Relaxed point defects in Zr3N4 (I-43d)

Each is one defect in a periodic cell, named by the atoms that it adds and removes. Nearby atoms may have rearranged, and its site needn't be the most stable one. Unless it was free, the lattice is the bulk crystal's, which may come from another functional.

One interstitial Si atom (N32SiZr24, charge +2), loosely relaxed in r2SCAN:
57
Lattice="-6.7775 -6.7775 0 -6.7775 0 -6.7775 0 -6.7775 -6.7775" pbc="T T T"
N -13.24 -13.162 -13.284
N -8.929 -8.039 -12.282
Zr -9.15 -10.125 -11.811
N -11.381 -11.461 -11.358
Zr -6.77 -5.095 -10.976
N -7.199 -9.699 -10.617
N -6.302 -7.202 -10.642
Zr -11.804 -9.506 -10.191
Zr -8.513 -7.477 -10.199
N -9.698 -9.755 -9.704
N -10.612 -7.266 -9.692
N -3.778 -7.256 -9.701
Zr -10.146 -11.927 -9.258
N -8.024 -5.535 -8.936
N -5.527 -4.666 -8.938
N -8.035 -12.22 -8.717
Zr -7.81 -9.883 -8.614
Zr -5.931 -6.78 -8.465
Zr -7.625 -3.425 -8.468
N -5.514 -8.884 -8.06
N -12.253 -9.071 -7.987
N -8.055 -7.932 -7.995
Zr -3.377 -8.483 -7.723
Si -6.782 -11.899 -7.603
Zr -10.155 -8.472 -7.506
N -3.944 -6.389 -7.241
N -9.577 -3.821 -7.224
N -9.774 -10.619 -7.133
N -10.55 -6.342 -7.127
Zr -5.102 -4.261 -6.761
Zr -8.447 -5.914 -6.744
Zr -4.775 -10.849 -6.597
Zr -1.987 -6.135 -6.557
N -7.088 -10.626 -6.524
N -6.336 -6.358 -6.295
N -7.206 -3.868 -6.267
Zr -6.793 -8.509 -5.951
Zr -6.751 -1.701 -5.942
N -4.621 -8.962 -5.51
N -8.911 -8.101 -5.51
N -4.621 -2.123 -5.496
Zr -10.959 -6.796 -5.037
Zr -4.405 -6.846 -5.029
Zr -2.611 -3.404 -5.036
N -8.865 -5.576 -4.557
N -2.164 -5.514 -4.564
N -4.677 -4.653 -4.564
Zr -6.772 -5.084 -4.215
N -7.226 -9.775 -3.88
N -6.326 -7.262 -3.854
Zr -8.451 -7.691 -3.426
Zr -5.083 -2.502 -3.395
N -2.976 -2.972 -2.915
Zr -3.408 -5.081 -2.501
N -5.519 -4.773 -1.932
Zr -5.767 -7.129 -1.832
N -1.237 -1.328 -1.301

One interstitial Si atom (N32SiZr24, charge +4), loosely relaxed in r2SCAN:
57
Lattice="-6.7775 -6.7775 0 -6.7775 0 -6.7775 0 -6.7775 -6.7775" pbc="T T T"
N -13.203 -13.134 -13.28
N -8.919 -8.019 -12.294
Zr -9.16 -10.141 -11.785
N -11.371 -11.451 -11.36
Zr -6.768 -5.107 -10.974
N -7.204 -9.692 -10.636
N -6.313 -7.197 -10.643
Zr -11.816 -9.494 -10.206
Zr -8.508 -7.491 -10.217
N -9.69 -9.74 -9.703
N -10.631 -7.258 -9.695
N -3.775 -7.24 -9.709
Zr -10.157 -11.914 -9.272
N -8.019 -5.544 -8.926
N -5.511 -4.66 -8.932
N -8.045 -12.232 -8.707
Zr -7.796 -9.87 -8.623
Zr -5.936 -6.784 -8.464
Zr -7.612 -3.425 -8.457
N -5.522 -8.877 -8.08
N -12.262 -9.061 -7.968
N -8.071 -7.945 -7.988
Zr -3.391 -8.495 -7.697
Si -6.783 -11.886 -7.616
Zr -10.161 -8.486 -7.493
N -3.942 -6.396 -7.235
N -9.604 -3.809 -7.231
N -9.77 -10.628 -7.13
N -10.55 -6.338 -7.139
Zr -5.091 -4.269 -6.752
Zr -8.444 -5.933 -6.746
Zr -4.756 -10.899 -6.602
Zr -2.017 -6.117 -6.587
N -7.105 -10.618 -6.524
N -6.332 -6.363 -6.281
N -7.217 -3.852 -6.281
Zr -6.795 -8.512 -5.956
Zr -6.746 -1.714 -5.953
N -4.621 -8.969 -5.513
N -8.895 -8.089 -5.51
N -4.635 -2.103 -5.506
Zr -10.951 -6.792 -5.032
Zr -4.401 -6.841 -4.996
Zr -2.587 -3.417 -5.03
N -8.864 -5.561 -4.557
N -2.173 -5.542 -4.568
N -4.67 -4.635 -4.563
Zr -6.772 -5.098 -4.217
N -7.23 -9.782 -3.886
N -6.327 -7.27 -3.852
Zr -8.455 -7.703 -3.401
Zr -5.087 -2.503 -3.398
N -2.98 -2.977 -2.92
Zr -3.381 -5.079 -2.49
N -5.525 -4.781 -1.944
Zr -5.753 -7.129 -1.836
N -1.237 -1.324 -1.286

One interstitial Si atom (N32SiZr24), loosely relaxed in r2SCAN:
57
Lattice="-6.7775 -6.7775 0 -6.7775 0 -6.7775 0 -6.7775 -6.7775" pbc="T T T"
N -13.291 -13.234 -13.158
N -8.718 -7.999 -12.23
Zr -9.231 -10.134 -11.886
Si -7.549 -6.775 -11.863
N -11.429 -11.386 -11.385
Zr -6.679 -4.8 -10.694
N -7.189 -9.755 -10.59
N -6.513 -7.094 -10.567
Zr -11.826 -9.089 -10.172
Zr -8.621 -7.755 -9.849
N -3.91 -7.235 -9.762
N -9.728 -9.668 -9.707
N -10.642 -7.162 -9.71
Zr -10.224 -11.776 -9.49
N -8.043 -12.239 -9.062
N -8.092 -5.565 -8.827
N -5.543 -4.64 -8.841
Zr -7.534 -10.159 -8.476
Zr -5.924 -6.812 -8.497
Zr -7.558 -3.384 -8.473
N -12.318 -8.91 -8.106
N -5.519 -8.93 -8.058
N -8.041 -8.085 -7.882
Zr -3.392 -8.507 -7.685
Zr -10.22 -8.555 -7.46
N -9.725 -10.663 -7.243
N -3.865 -6.391 -7.235
N -10.687 -6.32 -7.183
N -9.735 -3.803 -7.208
Zr -1.845 -5.799 -7.094
Zr -5.045 -4.461 -6.777
Zr -5.079 -10.959 -6.74
Zr -8.474 -5.93 -6.749
N -7.188 -10.574 -6.36
N -6.285 -6.38 -6.326
N -7.254 -4.02 -6.28
Zr -6.679 -1.973 -6.254
Zr -6.782 -8.452 -5.924
N -4.567 -8.887 -5.577
N -4.65 -2.164 -5.563
N -8.984 -8.027 -5.529
Zr -11.071 -6.774 -5.084
Zr -4.189 -6.775 -5.084
Zr -2.454 -3.419 -5.065
N -1.942 -5.553 -4.713
N -8.984 -5.525 -4.638
N -4.568 -4.664 -4.594
Zr -6.783 -5.098 -4.246
N -7.256 -9.53 -3.89
N -6.285 -7.17 -3.845
Zr -8.474 -7.618 -3.417
Zr -5.082 -2.593 -3.431
N -2.959 -2.971 -2.964
Zr -3.398 -5.044 -2.484
N -5.522 -4.619 -2.111
Zr -5.924 -6.736 -1.674
N -1.311 -1.206 -1.341

One interstitial Si atom (N32SiZr24, charge +1, atomic moments summing to 0.7 μB), loosely relaxed in r2SCAN:
57
Lattice="-6.7775 -6.7775 0 -6.7775 0 -6.7775 0 -6.7775 -6.7775" pbc="T T T"
N -13.225 -13.142 -13.278
N -8.93 -8.033 -12.281
Zr -9.143 -10.123 -11.813
N -11.382 -11.458 -11.37
Zr -6.767 -5.092 -10.988
N -7.201 -9.709 -10.611
N -6.299 -7.203 -10.646
Zr -11.799 -9.507 -10.173
Zr -8.513 -7.465 -10.194
N -9.719 -9.764 -9.715
N -10.595 -7.276 -9.688
N -3.783 -7.27 -9.698
Zr -10.14 -11.92 -9.264
N -8.026 -5.532 -8.938
N -5.54 -4.68 -8.937
N -8.047 -12.195 -8.732
Zr -7.853 -9.9 -8.626
Zr -5.933 -6.783 -8.464
Zr -7.619 -3.424 -8.469
N -5.503 -8.89 -8.055
N -12.266 -9.095 -7.978
N -8.044 -7.926 -7.985
Zr -3.378 -8.481 -7.721
Si -6.784 -11.896 -7.63
Zr -10.165 -8.466 -7.518
N -3.948 -6.39 -7.231
N -9.576 -3.82 -7.219
N -9.782 -10.618 -7.128
N -10.545 -6.35 -7.121
Zr -8.451 -5.917 -6.757
Zr -5.109 -4.261 -6.764
Zr -4.777 -10.853 -6.601
Zr -1.981 -6.124 -6.569
N -7.098 -10.634 -6.525
N -6.344 -6.358 -6.293
N -7.211 -3.873 -6.251
Zr -6.796 -8.512 -5.958
Zr -6.747 -1.685 -5.957
N -4.633 -8.961 -5.507
N -8.906 -8.106 -5.503
N -4.624 -2.125 -5.496
Zr -4.402 -6.854 -5.027
Zr -10.955 -6.806 -5.027
Zr -2.612 -3.398 -5.038
N -8.878 -5.586 -4.554
N -2.155 -5.511 -4.57
N -4.671 -4.654 -4.562
Zr -6.779 -5.089 -4.22
N -7.222 -9.775 -3.87
N -6.316 -7.255 -3.851
Zr -8.444 -7.685 -3.412
Zr -5.092 -2.506 -3.391
N -2.971 -2.964 -2.912
Zr -3.411 -5.081 -2.522
N -5.495 -4.782 -1.933
Zr -5.725 -7.104 -1.819
N -1.23 -1.32 -1.292

One interstitial Si atom (N32SiZr24, charge +3, atomic moments summing to 0.7 μB), loosely relaxed in r2SCAN:
57
Lattice="-6.7775 -6.7775 0 -6.7775 0 -6.7775 0 -6.7775 -6.7775" pbc="T T T"
N -13.223 -13.153 -13.284
N -8.924 -8.03 -12.287
Zr -9.152 -10.132 -11.8
N -11.38 -11.457 -11.359
Zr -6.769 -5.1 -10.972
N -7.2 -9.695 -10.628
N -6.308 -7.2 -10.642
Zr -11.809 -9.501 -10.198
Zr -8.513 -7.486 -10.205
N -9.693 -9.747 -9.704
N -10.624 -7.263 -9.694
N -3.777 -7.249 -9.704
Zr -10.149 -11.92 -9.262
N -8.021 -5.54 -8.93
N -5.52 -4.662 -8.936
N -8.037 -12.224 -8.714
Zr -7.799 -9.878 -8.622
Zr -5.932 -6.782 -8.463
Zr -7.619 -3.423 -8.462
N -5.517 -8.882 -8.071
N -12.257 -9.064 -7.978
N -8.064 -7.941 -7.99
Zr -3.381 -8.486 -7.709
Si -6.782 -11.893 -7.605
Zr -10.159 -8.479 -7.499
N -3.943 -6.391 -7.24
N -9.592 -3.813 -7.229
N -9.772 -10.622 -7.132
N -10.55 -6.341 -7.133
Zr -5.097 -4.267 -6.756
Zr -8.445 -5.924 -6.746
Zr -4.767 -10.87 -6.598
Zr -1.997 -6.128 -6.57
N -7.096 -10.622 -6.52
N -6.333 -6.361 -6.287
N -7.212 -3.86 -6.275
Zr -6.792 -8.51 -5.955
Zr -6.749 -1.706 -5.946
N -4.622 -8.966 -5.512
N -8.902 -8.094 -5.512
N -4.627 -2.114 -5.502
Zr -10.955 -6.792 -5.035
Zr -4.399 -6.843 -5.015
Zr -2.598 -3.411 -5.032
N -8.867 -5.57 -4.558
N -2.171 -5.531 -4.564
N -4.675 -4.645 -4.563
Zr -6.773 -5.092 -4.22
N -7.231 -9.778 -3.883
N -6.327 -7.266 -3.854
Zr -8.454 -7.697 -3.416
Zr -5.084 -2.502 -3.399
N -2.979 -2.976 -2.917
Zr -3.397 -5.082 -2.495
N -5.521 -4.775 -1.933
Zr -5.764 -7.128 -1.834
N -1.238 -1.325 -1.297
